Relaxed structures: F-43m InSb(100) on P4/nmm BaHI(001)

2 cells of InSb(100) on 2 of BaHI(001), with [001] along [110]; the film is strained by +2.1% and +2.1% in the plane and −2.4% along its normal. The learned potential PET-MAD placed the film on the substrate, for up to three pairs of terminations. DFT then relaxed up to 6 Å on each side of the interface, with the rest of the substrate held and the rest of the film rigid, and the same atoms of each slab alone.

The interface (12 Ba, 12 H, 12 I, 14 In and 14 Sb atoms), relaxed in r2SCAN+rVV10:
64
Lattice="4.7147 4.7147 0 -4.7147 4.7147 0 0 0 56" pbc="T T F"
I -2.358 4.715 6.772
I 2.357 4.715 6.772
Ba 0 2.358 8.183
Ba 0 7.073 8.183
H 0 -0.001 9.482
H 2.351 2.355 9.483
H 0 4.714 9.482
H 2.351 7.069 9.483
Ba -2.362 4.716 10.807
Ba 2.353 4.716 10.807
I 0 2.357 12.076
I 0 7.072 12.076
I -2.357 4.715 14.518
I 2.357 4.715 14.518
Ba 0 2.357 15.815
Ba 0 7.072 15.815
H 0 0 17.147
H -2.357 2.357 17.147
H 2.357 2.357 17.147
H 0 4.715 17.147
Ba -2.357 4.715 18.479
Ba 2.357 4.715 18.479
I 0 2.357 19.776
I 0 7.072 19.776
I -2.357 4.715 22.218
I 2.357 4.715 22.218
Ba 0 2.365 23.485
Ba 0 7.064 23.484
H 0 -0.001 24.842
H 2.357 2.357 24.821
H 0 4.714 24.807
H 2.357 7.071 24.821
Ba -2.371 4.714 26.13
Ba 2.371 4.714 26.131
I 0 2.408 27.409
I 0 7.019 27.41
In 0.005 4.711 29.753
Sb -2.698 4.711 29.995
Sb 2.708 4.711 29.995
In -2.355 7.069 31.645
In 2.36 7.068 31.644
Sb 0.002 2.367 33.258
Sb 0.002 7.058 33.258
In -0.002 4.713 34.843
In 4.713 4.713 34.843
Sb -2.359 4.713 36.435
Sb 2.355 4.713 36.435
In 2.355 2.355 38.028
In 2.355 7.07 38.028
Sb -0.002 2.355 39.62
Sb -0.002 7.07 39.62
In -0.002 4.713 41.213
In 4.713 4.713 41.213
Sb -2.359 4.713 42.806
Sb 2.355 4.713 42.806
In 2.355 2.355 44.398
In 2.355 7.07 44.398
Sb -0.013 2.359 45.977
Sb 0.01 7.071 45.977
In 0.001 4.716 47.594
In 4.708 4.717 47.594
In -2.359 2.363 49.187
Sb 2.355 4.384 49.266
Sb -2.36 5.056 49.255

The strained slab of F-43m InSb(100) alone (14 In and 14 Sb atoms), relaxed in r2SCAN+rVV10:
28
Lattice="4.7147 4.7147 0 -4.7147 4.7147 0 0 0 33.6" pbc="T T F"
In 0.002 4.707 7.037
Sb -2.689 4.711 7.122
Sb 2.691 4.711 7.122
In 2.353 2.354 8.82
In 2.352 7.069 8.821
Sb -0.006 2.36 10.438
Sb -0.006 7.067 10.438
In -0.01 4.714 12.016
In 4.705 4.714 12.016
Sb -2.367 4.714 13.609
Sb 2.347 4.714 13.609
In 2.347 2.357 15.201
In 2.347 7.071 15.201
Sb -0.01 2.357 16.794
Sb -0.01 7.071 16.794
In -0.01 4.714 18.386
In 4.705 4.714 18.386
Sb -2.367 4.714 19.979
Sb 2.347 4.714 19.979
In 2.347 2.357 21.571
In 2.347 7.071 21.571
Sb -0.021 2.361 23.15
Sb 0.003 7.073 23.151
In -0.007 4.717 24.767
In 4.7 4.719 24.767
Sb 2.347 4.385 26.44
Sb -2.368 5.058 26.428
In 2.348 7.079 26.361

The interface (12 Ba, 12 H, 12 I, 14 In and 14 Sb atoms), relaxed in r2SCAN+rVV10:
64
Lattice="4.7147 4.7147 0 -4.7147 4.7147 0 0 0 60.48" pbc="T T F"
I -2.358 4.715 7.172
I 2.357 4.715 7.172
Ba 0 2.358 8.583
Ba 0 7.073 8.583
H 0 -0.001 9.882
H 2.351 2.355 9.882
H 0 4.714 9.882
H 2.351 7.069 9.882
Ba -2.362 4.716 11.207
Ba 2.353 4.716 11.207
I 0 2.357 12.476
I 0 7.072 12.476
I -2.357 4.715 14.918
I 2.357 4.715 14.918
Ba 0 2.357 16.215
Ba 0 7.072 16.215
H 0 0 17.547
H -2.357 2.357 17.547
H 2.357 2.357 17.547
H 0 4.715 17.547
Ba -2.357 4.715 18.879
Ba 2.357 4.715 18.879
I 0 2.357 20.175
I 0 7.072 20.175
I -2.357 4.715 22.618
I 2.357 4.715 22.618
Ba 0.003 2.356 23.928
Ba 0.003 7.074 23.928
H 0.001 0 25.248
H -2.354 2.355 25.249
H -2.354 7.074 25.25
H 0.007 4.715 25.252
Ba 2.36 4.715 26.548
Ba -2.345 4.715 26.621
I 0.018 2.329 27.935
I 0.018 7.101 27.935
Sb -1.568 4.715 30.442
In -2.68 2.909 32.171
In -2.681 6.518 32.174
Sb -0.289 2.301 33.703
Sb -0.288 7.128 33.701
In -0.13 4.715 35.27
In 4.565 4.714 35.352
Sb -2.505 4.713 36.906
Sb 2.21 4.713 36.906
In 2.21 2.356 38.499
In 2.21 7.071 38.499
Sb -0.147 2.356 40.091
Sb -0.147 7.071 40.091
In -0.147 4.713 41.684
In 4.567 4.713 41.684
Sb -2.505 4.713 43.276
Sb 2.21 4.713 43.276
In 2.21 2.356 44.869
In 2.21 7.071 44.869
Sb -0.147 2.356 46.462
Sb -0.147 7.071 46.462
In 4.566 4.736 48.035
In -0.151 4.689 48.051
Sb -2.517 4.749 49.663
Sb 2.218 4.746 49.66
In -1.916 7.113 51.133
In 1.605 7.112 51.124
Sb -0.152 6.891 53.215

The strained slab of F-43m InSb(100) alone (14 In and 14 Sb atoms), relaxed in r2SCAN+rVV10:
28
Lattice="4.7147 4.7147 0 -4.7147 4.7147 0 0 0 38.4" pbc="T T F"
Sb -1.742 4.714 7.836
In -2.622 2.96 9.708
In -2.621 6.466 9.71
Sb -0.231 2.305 11.211
Sb -0.231 7.122 11.211
In -0.093 4.713 12.784
In 4.592 4.714 12.859
Sb -2.473 4.717 14.421
Sb 2.242 4.717 14.421
In 2.242 2.359 16.014
In 2.242 7.074 16.014
Sb -0.115 2.359 17.606
Sb -0.115 7.074 17.606
In -0.115 4.717 19.199
In 4.599 4.717 19.199
Sb -2.473 4.717 20.791
Sb 2.242 4.717 20.791
In 2.242 2.359 22.384
In 2.242 7.074 22.384
Sb -0.115 2.359 23.976
Sb -0.115 7.074 23.976
In 4.598 4.74 25.55
In -0.119 4.693 25.566
Sb 2.251 4.749 27.175
Sb -2.485 4.752 27.178
In -1.884 7.116 28.648
In 1.637 7.115 28.639
Sb -0.12 6.895 30.73
